Relaxed structures from a DFT study of Al at the Σ9 (221)[1-10] symmetric tilt grain boundary in fcc Rh

They can include metastable forms and reference structures, such as a clean host or a free molecule. Learned potentials proposed many of the starting structures, and made any amorphous part.

A periodic cell (AlRh151), relaxed in r2SCAN with the first 24 atoms held:
152
Lattice="5.3749 8.0623 0 -5.3749 8.0623 0 0 0 24.6096" pbc="T T T"
Rh 0.672 2.05 0.546
Rh -2.016 10.112 0.546
Rh 0.672 10.112 0.546
Rh 3.359 10.112 0.546
Rh -0.672 4.211 1.101
Rh 2.016 4.21 1.101
Rh -0.672 12.273 1.101
Rh 2.016 12.273 1.101
Rh -2.016 6.545 1.684
Rh 0.672 6.545 1.684
Rh 3.359 6.545 1.684
Rh 0.672 14.607 1.684
Rh -0.672 2.514 22.925
Rh -3.359 10.576 22.925
Rh -0.672 10.576 22.925
Rh 2.016 10.576 22.925
Rh -4.703 8.241 23.508
Rh -2.016 8.241 23.508
Rh 0.672 8.241 23.508
Rh 3.359 8.241 23.508
Rh -3.359 6.081 24.064
Rh -0.672 6.081 24.064
Rh 2.016 6.081 24.064
Rh -0.672 14.143 24.064
Rh -3.361 8.731 2.369
Rh -0.672 8.732 2.369
Rh 2.014 8.73 2.365
Rh 4.702 8.731 2.365
Rh 0.671 2.921 3.014
Rh -2.017 10.983 3.017
Rh 0.671 10.983 3.014
Rh 3.358 10.983 3.014
Rh -3.36 5.17 3.611
Rh -0.673 5.17 3.611
Rh 2.017 5.167 3.611
Rh -0.674 13.23 3.611
Rh -4.706 7.391 4.249
Rh 0.671 7.391 4.25
Rh 3.358 7.393 4.246
Rh -2.017 7.393 4.26
Rh -0.673 1.57 4.905
Rh -3.361 9.635 4.909
Rh -0.673 9.634 4.909
Rh 2.013 9.633 4.905
Rh -2.016 3.83 5.521
Rh 0.673 3.829 5.518
Rh -2.015 11.89 5.53
Rh 0.67 11.892 5.518
Rh -3.365 6.048 6.16
Rh -0.667 6.048 6.16
Rh 2.017 6.052 6.153
Rh -0.675 14.114 6.153
Rh -4.704 8.273 6.792
Rh -2.017 8.268 6.784
Rh 0.669 8.273 6.791
Rh 3.357 8.272 6.787
Rh -0.67 2.471 7.403
Rh -3.357 10.534 7.416
Rh -0.674 10.534 7.417
Rh 2.013 10.534 7.403
Rh -2.015 4.718 8.06
Rh 0.669 4.716 8.051
Rh -2.016 12.768 8.074
Rh 0.675 12.779 8.051
Rh -3.359 6.938 8.712
Rh -0.674 6.938 8.711
Rh 2.015 6.93 8.701
Rh -0.673 14.992 8.701
Rh 0.677 1.121 9.3
Rh -2.017 9.178 9.306
Rh 0.665 9.183 9.3
Rh 3.359 9.184 9.291
Rh -0.673 3.378 9.931
Rh 2.015 11.44 9.932
Rh 2.012 3.366 9.979
Rh -0.67 11.43 9.979
Rh 3.358 5.548 10.644
Rh -2.017 5.571 10.623
Rh 0.676 5.553 10.622
Rh 0.665 13.616 10.622
Rh -3.372 7.914 11.231
Rh -0.66 7.911 11.228
Rh 2.017 7.893 11.207
Rh 4.7 7.893 11.206
Rh 0.641 1.999 11.75
Rh 0.696 10.061 11.75
Al -2.017 10.02 11.751
Rh 3.357 10.06 11.756
Rh -3.36 6.009 12.849
Rh -0.677 6.009 12.848
Rh 2.003 6.03 12.857
Rh -0.666 14.092 12.857
Rh -2.017 11.927 13.32
Rh -2.017 3.855 13.412
Rh 0.667 3.858 13.412
Rh 0.673 11.921 13.412
Rh -3.361 9.572 13.937
Rh -0.679 9.57 13.936
Rh -0.673 1.512 13.984
Rh 2.009 9.573 13.983
Rh -4.703 7.395 14.668
Rh -2.017 7.397 14.663
Rh 0.668 7.396 14.668
Rh 3.357 7.397 14.673
Rh -3.359 5.143 15.316
Rh -0.674 5.143 15.316
Rh 2.016 5.143 15.317
Rh -0.673 13.206 15.318
Rh 0.673 2.895 15.91
Rh -2.017 10.953 15.863
Rh 0.668 10.957 15.909
Rh 3.358 10.955 15.914
Rh -3.358 8.738 16.541
Rh -0.675 8.737 16.543
Rh 2.012 8.736 16.549
Rh 4.705 8.735 16.549
Rh -2.016 6.496 17.202
Rh 0.674 6.491 17.203
Rh 3.359 6.492 17.207
Rh 0.669 14.553 17.203
Rh -0.674 4.231 17.819
Rh 2.016 4.229 17.814
Rh -0.678 12.291 17.814
Rh 2.011 12.293 17.819
Rh -2.017 10.08 18.445
Rh 0.672 2.015 18.454
Rh 0.668 10.077 18.454
Rh 3.358 10.076 18.455
Rh -3.361 7.858 19.083
Rh -0.671 7.858 19.083
Rh 2.016 7.859 19.09
Rh 4.703 7.859 19.091
Rh -2.018 5.595 19.697
Rh 0.671 5.596 19.701
Rh 3.357 5.596 19.701
Rh 0.668 13.659 19.701
Rh -0.674 3.358 20.363
Rh 2.014 3.358 20.361
Rh -0.675 11.42 20.361
Rh 2.012 11.42 20.363
Rh 0.671 1.134 20.997
Rh -2.017 9.198 20.993
Rh 0.67 9.196 20.997
Rh 3.358 9.196 20.996
Rh -3.361 6.949 21.59
Rh -0.674 6.949 21.59
Rh 2.014 6.948 21.594
Rh -0.673 15.011 21.595
Rh -2.017 4.7 22.241
Rh 0.671 4.699 22.243
Rh -2.017 12.761 22.243
Rh 0.67 12.761 22.243

A periodic cell (AlRh151), relaxed in r2SCAN with the first 24 atoms held:
152
Lattice="5.3749 8.0623 0 -5.3749 8.0623 0 0 0 24.6096" pbc="T T T"
Rh 0.672 2.05 0.546
Rh -2.016 10.112 0.546
Rh 0.672 10.112 0.546
Rh 3.359 10.112 0.546
Rh -0.672 4.211 1.101
Rh 2.016 4.21 1.101
Rh -0.672 12.273 1.101
Rh 2.016 12.273 1.101
Rh -2.016 6.545 1.684
Rh 0.672 6.545 1.684
Rh 3.359 6.545 1.684
Rh 0.672 14.607 1.684
Rh -0.672 2.514 22.925
Rh -3.359 10.576 22.925
Rh -0.672 10.576 22.925
Rh 2.016 10.576 22.925
Rh -4.703 8.241 23.508
Rh -2.016 8.241 23.508
Rh 0.672 8.241 23.508
Rh 3.359 8.241 23.508
Rh -3.359 6.081 24.064
Rh -0.672 6.081 24.064
Rh 2.016 6.081 24.064
Rh -0.672 14.143 24.064
Rh -3.361 8.727 2.36
Rh -0.673 8.728 2.364
Rh 2.016 8.727 2.36
Rh 4.702 8.729 2.365
Rh 0.671 2.921 3.011
Rh -2.021 10.978 3.015
Rh 0.676 10.978 3.014
Rh 3.359 10.983 3.011
Rh -3.361 5.168 3.612
Rh -0.672 5.167 3.61
Rh 2.017 5.167 3.612
Rh -0.672 13.228 3.6
Rh -4.706 7.391 4.248
Rh -2.017 7.391 4.248
Rh 0.671 7.39 4.248
Rh 3.359 7.391 4.247
Rh -0.673 1.563 4.904
Rh -3.356 9.633 4.893
Rh -0.673 9.634 4.907
Rh 2.01 9.633 4.893
Rh -2.018 3.824 5.521
Rh 0.674 3.823 5.521
Rh -2.011 11.893 5.521
Rh 0.669 11.892 5.521
Rh -3.367 6.05 6.155
Rh -0.672 6.046 6.156
Rh 2.022 6.049 6.155
Rh -0.672 14.123 6.162
Rh -4.706 8.267 6.795
Rh -2.019 8.267 6.786
Rh 0.673 8.267 6.785
Rh 3.36 8.267 6.795
Rh -0.673 2.457 7.403
Rh -3.363 10.514 7.397
Rh -0.672 10.53 7.403
Rh 2.019 10.515 7.397
Rh -2.021 4.702 8.059
Rh 0.677 4.701 8.059
Rh -2.008 12.786 8.058
Rh 0.664 12.784 8.058
Rh -3.357 6.927 8.698
Rh -0.672 6.927 8.698
Rh 2.013 6.926 8.697
Al -0.672 14.975 8.757
Rh 0.668 1.101 9.287
Rh -2.02 9.179 9.288
Rh 0.676 9.178 9.288
Rh 3.362 9.166 9.288
Rh -0.672 3.366 9.932
Rh 2.02 3.373 9.937
Rh -0.672 11.434 9.935
Rh 2.011 11.435 9.937
Rh -2.016 5.544 10.626
Rh 0.671 5.544 10.627
Rh 3.364 5.543 10.623
Rh 0.666 13.606 10.621
Rh -3.364 7.892 11.2
Rh -0.672 7.89 11.195
Rh 2.02 7.892 11.2
Rh 4.703 7.879 11.2
Rh 0.666 1.989 11.754
Rh -2.019 10.05 11.754
Rh 0.671 10.05 11.754
Rh 3.362 10.052 11.754
Rh -0.674 14.079 12.847
Rh -3.361 6.026 12.852
Rh -0.674 6.025 12.851
Rh 2.012 6.027 12.852
Rh -2.017 3.865 13.399
Rh 0.67 3.864 13.399
Rh -2.017 11.922 13.401
Rh 0.671 11.922 13.402
Rh -0.676 1.529 13.988
Rh -3.364 9.584 13.982
Rh -0.676 9.584 13.981
Rh 2.012 9.584 13.982
Rh -4.706 7.403 14.668
Rh -2.018 7.401 14.67
Rh 0.672 7.402 14.67
Rh 3.359 7.403 14.669
Rh -3.361 5.149 15.315
Rh -0.672 5.149 15.314
Rh 2.016 5.149 15.316
Rh -0.673 13.211 15.314
Rh 0.671 2.902 15.913
Rh -2.017 10.963 15.913
Rh 0.67 10.963 15.913
Rh 3.357 10.965 15.913
Rh -3.359 8.74 16.548
Rh -0.672 8.739 16.547
Rh 2.015 8.741 16.548
Rh 4.702 8.741 16.549
Rh -2.016 6.499 17.208
Rh 0.671 6.499 17.208
Rh 3.359 6.5 17.208
Rh 0.671 14.562 17.208
Rh -0.675 4.238 17.821
Rh 2.013 4.238 17.821
Rh -0.674 12.301 17.82
Rh 2.013 12.3 17.821
Rh 0.671 2.019 18.456
Rh -2.018 10.082 18.455
Rh 0.671 10.082 18.455
Rh 3.358 10.082 18.456
Rh -3.359 7.863 19.09
Rh -0.672 7.863 19.09
Rh 2.016 7.863 19.09
Rh 4.703 7.863 19.09
Rh -2.018 5.601 19.703
Rh 0.67 5.601 19.703
Rh 3.357 5.602 19.703
Rh 0.669 13.664 19.703
Rh -0.674 3.362 20.364
Rh 2.013 3.362 20.364
Rh -0.674 11.424 20.363
Rh 2.013 11.424 20.364
Rh 0.671 1.137 20.997
Rh -2.017 9.2 20.997
Rh 0.67 9.2 20.997
Rh 3.358 9.199 20.997
Rh -3.361 6.951 21.595
Rh -0.673 6.952 21.596
Rh 2.014 6.951 21.595
Rh -0.673 15.014 21.596
Rh -2.017 4.701 22.244
Rh 0.671 4.701 22.244
Rh -2.016 12.763 22.244
Rh 0.67 12.763 22.244

A periodic cell (AlRh151), relaxed in r2SCAN with the first 24 atoms held:
152
Lattice="5.3749 8.0623 0 -5.3749 8.0623 0 0 0 24.6096" pbc="T T T"
Rh 0.672 2.05 0.546
Rh -2.016 10.112 0.546
Rh 0.672 10.112 0.546
Rh 3.359 10.112 0.546
Rh -0.672 4.211 1.101
Rh 2.016 4.21 1.101
Rh -0.672 12.273 1.101
Rh 2.016 12.273 1.101
Rh -2.016 6.545 1.684
Rh 0.672 6.545 1.684
Rh 3.359 6.545 1.684
Rh 0.672 14.607 1.684
Rh -0.672 2.514 22.925
Rh -3.359 10.576 22.925
Rh -0.672 10.576 22.925
Rh 2.016 10.576 22.925
Rh -4.703 8.241 23.508
Rh -2.016 8.241 23.508
Rh 0.672 8.241 23.508
Rh 3.359 8.241 23.508
Rh -3.359 6.081 24.064
Rh -0.672 6.081 24.064
Rh 2.016 6.081 24.064
Rh -0.672 14.143 24.064
Rh -3.36 8.729 2.363
Rh -0.673 8.728 2.364
Rh 2.015 8.729 2.363
Rh 4.702 8.728 2.365
Rh 0.67 2.918 3.012
Rh -2.016 10.979 3.012
Rh 0.671 10.98 3.012
Rh 3.359 10.98 3.012
Rh -3.359 5.165 3.607
Rh -0.672 5.165 3.61
Rh 2.015 5.165 3.606
Rh -0.672 13.225 3.615
Rh -4.703 7.388 4.244
Rh -2.018 7.388 4.246
Rh 0.671 7.388 4.246
Rh 3.357 7.388 4.244
Rh -0.673 1.564 4.905
Rh -3.361 9.627 4.899
Rh -0.673 9.626 4.904
Rh 2.015 9.627 4.899
Rh -2.015 3.826 5.516
Rh 0.672 3.826 5.516
Rh -2.019 11.883 5.522
Rh 0.675 11.884 5.521
Rh -0.672 14.1 6.139
Rh -3.362 6.048 6.152
Rh -0.672 6.047 6.152
Rh 2.018 6.047 6.153
Rh -4.709 8.263 6.79
Rh -2.019 8.267 6.786
Rh 0.673 8.267 6.787
Rh 3.363 8.263 6.79
Rh -0.672 2.462 7.4
Rh -3.354 10.531 7.39
Rh -0.671 10.529 7.405
Rh 2.011 10.532 7.39
Rh -2.015 4.703 8.058
Rh 0.673 4.704 8.059
Rh -2.014 12.772 8.061
Rh 0.672 12.771 8.061
Rh -3.362 6.93 8.697
Rh -0.672 6.926 8.701
Rh 2.018 6.929 8.697
Rh -0.672 14.992 8.721
Rh 0.669 1.118 9.286
Rh -2.016 9.175 9.291
Rh 0.674 9.174 9.291
Rh 3.363 9.181 9.286
Rh -0.672 3.355 9.942
Rh 2.019 3.357 9.934
Rh -0.671 11.428 9.94
Rh 2.012 11.42 9.933
Rh -2.021 5.538 10.627
Rh 0.675 5.538 10.627
Rh 3.35 5.559 10.632
Rh 0.679 13.621 10.632
Rh -3.359 7.875 11.194
Rh -0.671 7.891 11.212
Rh 2.018 7.875 11.195
Al 4.703 7.912 11.198
Rh 0.655 1.975 11.762
Rh -2.025 10.041 11.753
Rh 0.679 10.042 11.753
Rh 3.375 10.039 11.761
Rh -0.676 14.092 12.827
Rh -3.358 6.014 12.858
Rh -0.675 6.014 12.852
Rh 2.007 6.012 12.857
Rh -2.015 3.863 13.414
Rh 0.666 3.863 13.414
Rh -2.024 11.912 13.401
Rh 0.676 11.913 13.4
Rh -0.676 1.539 14.007
Rh -3.367 9.588 13.985
Rh -0.675 9.587 13.978
Rh 2.016 9.588 13.985
Rh -4.707 7.406 14.661
Rh -2.019 7.402 14.668
Rh 0.671 7.402 14.669
Rh 3.359 7.405 14.662
Rh -3.369 5.149 15.322
Rh 2.022 5.149 15.322
Rh -0.673 5.152 15.318
Rh -0.674 13.21 15.308
Rh 0.673 2.904 15.921
Rh -2.016 10.962 15.914
Rh 0.669 10.962 15.914
Rh 3.355 10.967 15.921
Rh -0.673 8.739 16.547
Rh 4.702 8.74 16.549
Rh -3.359 8.738 16.551
Rh 2.013 8.739 16.551
Rh -2.016 6.497 17.207
Rh 0.67 6.497 17.207
Rh 3.359 6.502 17.206
Rh 0.67 14.564 17.206
Rh -0.675 4.239 17.826
Rh 2.014 4.238 17.824
Rh -0.675 12.301 17.819
Rh 2.011 12.301 17.824
Rh 0.671 2.019 18.458
Rh -2.018 10.081 18.456
Rh 0.67 10.081 18.457
Rh 3.357 10.082 18.458
Rh -3.36 7.863 19.092
Rh -0.672 7.863 19.09
Rh 2.015 7.863 19.092
Rh 4.703 7.863 19.09
Rh -2.018 5.602 19.705
Rh 0.67 5.602 19.704
Rh 3.358 5.603 19.703
Rh 0.668 13.665 19.703
Rh -0.674 3.362 20.366
Rh 2.014 3.362 20.365
Rh -0.674 11.425 20.361
Rh 2.013 11.425 20.365
Rh 0.67 1.138 20.999
Rh -2.017 9.2 20.997
Rh 0.67 9.2 20.997
Rh 3.358 9.2 20.999
Rh -3.361 6.951 21.595
Rh -0.673 6.952 21.596
Rh 2.014 6.951 21.595
Rh -0.673 15.014 21.596
Rh -2.018 4.701 22.245
Rh 0.671 4.701 22.245
Rh -2.017 12.763 22.244
Rh 0.67 12.763 22.244

A periodic cell (AlRh151), relaxed in r2SCAN with the first 24 atoms held:
152
Lattice="5.3749 8.0623 0 -5.3749 8.0623 0 0 0 24.6096" pbc="T T T"
Rh 0.672 2.05 0.546
Rh -2.016 10.112 0.546
Rh 0.672 10.112 0.546
Rh 3.359 10.112 0.546
Rh -0.672 4.211 1.101
Rh 2.016 4.21 1.101
Rh -0.672 12.273 1.101
Rh 2.016 12.273 1.101
Rh -2.016 6.545 1.684
Rh 0.672 6.545 1.684
Rh 3.359 6.545 1.684
Rh 0.672 14.607 1.684
Rh -0.672 2.514 22.925
Rh -3.359 10.576 22.925
Rh -0.672 10.576 22.925
Rh 2.016 10.576 22.925
Rh -4.703 8.241 23.508
Rh -2.016 8.241 23.508
Rh 0.672 8.241 23.508
Rh 3.359 8.241 23.508
Rh -3.359 6.081 24.064
Rh -0.672 6.081 24.064
Rh 2.016 6.081 24.064
Rh -0.672 14.143 24.064
Rh -3.361 8.727 2.366
Rh -0.673 8.729 2.377
Rh 2.016 8.728 2.365
Rh 4.702 8.729 2.365
Rh 0.671 2.918 3.013
Rh -2.017 10.981 3.012
Rh 0.671 10.981 3.011
Rh 3.358 10.981 3.013
Rh -3.362 5.163 3.607
Rh -0.672 5.164 3.609
Rh 2.017 5.163 3.607
Rh -0.673 13.224 3.615
Rh -4.707 7.387 4.246
Rh 0.676 7.382 4.25
Rh 3.36 7.388 4.247
Rh -2.023 7.382 4.25
Rh -0.673 1.565 4.904
Rh -3.359 9.629 4.905
Rh -0.673 9.619 4.888
Rh 2.012 9.63 4.905
Rh -2.016 3.826 5.521
Rh 0.673 3.826 5.521
Rh -2.013 11.885 5.523
Rh 0.67 11.885 5.524
Rh -3.357 6.046 6.146
Rh 2.013 6.046 6.145
Rh -0.672 6.049 6.155
Rh -0.673 14.102 6.156
Rh -4.703 8.261 6.788
Rh -2.015 8.268 6.789
Rh 0.669 8.268 6.788
Rh 3.356 8.261 6.788
Rh -0.671 2.459 7.404
Rh -3.358 10.525 7.403
Rh -0.672 10.529 7.408
Rh 2.013 10.525 7.403
Rh -2.015 4.705 8.056
Rh 0.672 4.705 8.056
Rh -2.013 12.753 8.077
Rh 0.668 12.754 8.076
Rh -3.363 6.914 8.695
Rh -0.672 6.924 8.7
Rh 2.018 6.915 8.695
Rh -0.673 14.976 8.702
Rh 0.674 1.102 9.294
Rh -2.01 9.19 9.287
Rh 0.667 9.189 9.287
Rh 3.357 9.165 9.294
Rh -0.672 3.36 9.94
Rh 1.988 3.356 9.935
Rh 2.043 11.42 9.935
Al -0.673 11.438 9.983
Rh -2.023 5.544 10.623
Rh 0.679 5.544 10.623
Rh 3.37 5.54 10.627
Rh 0.659 13.601 10.626
Rh -3.354 7.891 11.195
Rh -0.672 7.895 11.195
Rh 2.009 7.891 11.196
Rh 4.703 7.887 11.202
Rh 0.676 1.98 11.762
Rh -2.005 10.039 11.755
Rh 0.658 10.042 11.755
Rh 3.353 10.044 11.762
Rh -0.674 6.026 12.845
Rh -3.358 6.027 12.85
Rh 2.01 6.027 12.851
Rh -0.674 14.092 12.857
Rh -2.018 3.867 13.395
Rh 0.671 3.866 13.395
Rh -2.015 11.934 13.397
Rh 0.668 11.934 13.398
Rh -0.676 1.531 13.991
Rh -3.359 9.6 13.995
Rh -0.675 9.59 13.984
Rh 2.008 9.6 13.994
Rh -4.705 7.407 14.669
Rh -2.017 7.408 14.668
Rh 0.67 7.407 14.668
Rh 3.357 7.407 14.67
Rh -3.359 5.156 15.315
Rh -0.673 5.154 15.312
Rh 2.013 5.155 15.316
Rh -0.673 13.217 15.317
Rh 0.671 2.907 15.913
Rh -2.017 10.972 15.914
Rh 0.669 10.972 15.914
Rh 3.357 10.969 15.913
Rh -3.361 8.745 16.548
Rh -0.672 8.744 16.549
Rh 2.015 8.745 16.548
Rh 4.702 8.744 16.548
Rh -2.015 6.503 17.207
Rh 0.671 6.503 17.207
Rh 3.358 6.503 17.209
Rh 0.672 14.565 17.209
Rh -0.675 4.241 17.819
Rh 2.013 4.242 17.822
Rh -0.675 12.305 17.823
Rh 2.013 12.305 17.822
Rh 0.67 2.023 18.456
Rh -2.017 10.086 18.456
Rh 0.67 10.086 18.456
Rh 3.357 10.086 18.456
Rh -3.359 7.866 19.089
Rh -0.672 7.865 19.088
Rh 2.015 7.866 19.089
Rh 4.703 7.866 19.09
Rh -2.018 5.604 19.703
Rh 0.67 5.604 19.703
Rh 3.357 5.605 19.704
Rh 0.67 13.667 19.704
Rh -0.674 3.364 20.364
Rh 2.013 3.364 20.364
Rh -0.674 11.426 20.364
Rh 2.013 11.426 20.364
Rh 0.67 1.139 20.997
Rh -2.017 9.2 20.997
Rh 0.671 9.2 20.997
Rh 3.358 9.201 20.997
Rh -3.361 6.952 21.596
Rh -0.673 6.953 21.595
Rh 2.014 6.952 21.596
Rh -0.673 15.015 21.596
Rh -2.017 4.701 22.244
Rh 0.67 4.701 22.244
Rh -2.017 12.764 22.244
Rh 0.67 12.764 22.245

A periodic cell (AlRh151), relaxed in r2SCAN with the first 24 atoms held:
152
Lattice="5.3749 8.0623 0 -5.3749 8.0623 0 0 0 24.6096" pbc="T T T"
Rh 0.672 2.05 0.546
Rh -2.016 10.112 0.546
Rh 0.672 10.112 0.546
Rh 3.359 10.112 0.546
Rh -0.672 4.211 1.101
Rh 2.016 4.21 1.101
Rh -0.672 12.273 1.101
Rh 2.016 12.273 1.101
Rh -2.016 6.545 1.684
Rh 0.672 6.545 1.684
Rh 3.359 6.545 1.684
Rh 0.672 14.607 1.684
Rh -0.672 2.514 22.925
Rh -3.359 10.576 22.925
Rh -0.672 10.576 22.925
Rh 2.016 10.576 22.925
Rh -4.703 8.241 23.508
Rh -2.016 8.241 23.508
Rh 0.672 8.241 23.508
Rh 3.359 8.241 23.508
Rh -3.359 6.081 24.064
Rh -0.672 6.081 24.064
Rh 2.016 6.081 24.064
Rh -0.672 14.143 24.064
Rh -3.361 8.73 2.363
Rh -0.673 8.73 2.363
Rh 2.014 8.73 2.366
Rh 4.702 8.73 2.366
Rh 0.67 2.919 3.01
Rh -2.016 10.982 3.016
Rh 0.671 10.981 3.01
Rh 3.358 10.981 3.012
Rh -3.362 5.165 3.613
Rh -0.67 5.165 3.613
Rh 2.017 5.17 3.608
Rh -0.674 13.232 3.608
Rh -2.018 7.387 4.232
Rh 0.668 7.395 4.249
Rh 3.357 7.392 4.248
Rh -4.703 7.395 4.25
Rh -0.671 1.571 4.906
Rh -3.358 9.636 4.905
Rh -0.675 9.636 4.906
Rh 2.013 9.633 4.906
Rh -2.015 3.835 5.522
Rh 0.664 3.837 5.506
Rh -2.016 11.894 5.518
Rh 0.68 11.9 5.506
Rh -3.357 6.055 6.157
Rh -0.676 6.055 6.156
Rh 2.012 6.051 6.156
Rh -0.67 14.113 6.157
Rh -4.699 8.274 6.79
Rh -2.018 8.28 6.796
Rh 0.664 8.274 6.791
Rh 3.358 8.272 6.791
Rh -0.67 2.469 7.401
Rh -3.359 10.535 7.409
Rh -0.672 10.535 7.409
Rh 2.014 10.531 7.401
Rh -2.016 4.711 8.061
Rh 0.676 4.698 8.052
Rh -2.016 12.768 8.06
Rh 0.666 12.76 8.051
Rh -3.355 6.943 8.702
Rh -0.678 6.941 8.701
Rh 2.009 6.93 8.704
Rh -0.668 14.992 8.704
Rh 0.683 1.116 9.295
Al -2.015 9.172 9.251
Rh 0.66 9.179 9.296
Rh 3.359 9.179 9.293
Rh -0.668 3.373 9.932
Rh 2.019 3.359 9.937
Rh -0.676 11.421 9.936
Rh 2.01 11.436 9.932
Rh -2.017 5.561 10.62
Rh 0.67 5.561 10.623
Rh 3.358 5.551 10.623
Rh 0.672 13.624 10.622
Rh -3.354 7.897 11.198
Rh -0.679 7.898 11.199
Rh 2.016 7.894 11.21
Rh 4.701 7.894 11.209
Rh -2.017 10.037 11.729
Rh 0.673 1.987 11.756
Rh 0.667 10.05 11.756
Rh 3.357 10.053 11.752
Rh -3.364 6.009 12.849
Rh -0.674 6.008 12.849
Rh 2.013 6.012 12.849
Rh -0.676 14.075 12.849
Rh -2.017 3.861 13.398
Rh 0.674 3.852 13.408
Rh -2.017 11.911 13.406
Rh 0.667 11.914 13.408
Rh -0.677 1.517 13.979
Rh -3.361 9.577 13.984
Rh -0.679 9.576 13.984
Rh 2.013 9.578 13.978
Rh -4.706 7.392 14.668
Rh -2.017 7.391 14.665
Rh 0.672 7.393 14.668
Rh 3.358 7.394 14.666
Rh -3.362 5.142 15.317
Rh -0.671 5.143 15.316
Rh 2.016 5.143 15.317
Rh -0.674 13.206 15.318
Rh 0.67 2.895 15.914
Rh -2.017 10.955 15.909
Rh 0.671 10.957 15.914
Rh 3.358 10.958 15.911
Rh -3.36 8.733 16.546
Rh -0.673 8.733 16.547
Rh 2.015 8.734 16.545
Rh 4.703 8.735 16.546
Rh -2.016 6.494 17.206
Rh 0.671 6.494 17.208
Rh 3.359 6.494 17.208
Rh 0.671 14.556 17.208
Rh -0.675 4.233 17.82
Rh 2.013 4.232 17.821
Rh -0.675 12.295 17.821
Rh 2.013 12.295 17.821
Rh 0.67 2.015 18.455
Rh -2.017 10.077 18.455
Rh 0.671 10.077 18.455
Rh 3.358 10.077 18.454
Rh -3.359 7.859 19.089
Rh -0.672 7.859 19.089
Rh 2.016 7.859 19.089
Rh 4.703 7.859 19.089
Rh -2.018 5.598 19.703
Rh 0.67 5.598 19.703
Rh 3.357 5.598 19.703
Rh 0.67 13.66 19.703
Rh -0.674 3.359 20.364
Rh 2.013 3.359 20.364
Rh -0.675 11.421 20.364
Rh 2.013 11.421 20.364
Rh 0.67 1.134 20.997
Rh -2.017 9.197 20.997
Rh 0.671 9.197 20.997
Rh 3.358 9.197 20.997
Rh -3.361 6.949 21.595
Rh -0.673 6.949 21.595
Rh 2.014 6.949 21.595
Rh -0.673 15.012 21.595
Rh -2.017 4.7 22.244
Rh 0.67 4.699 22.244
Rh -2.017 12.762 22.244
Rh 0.67 12.762 22.244
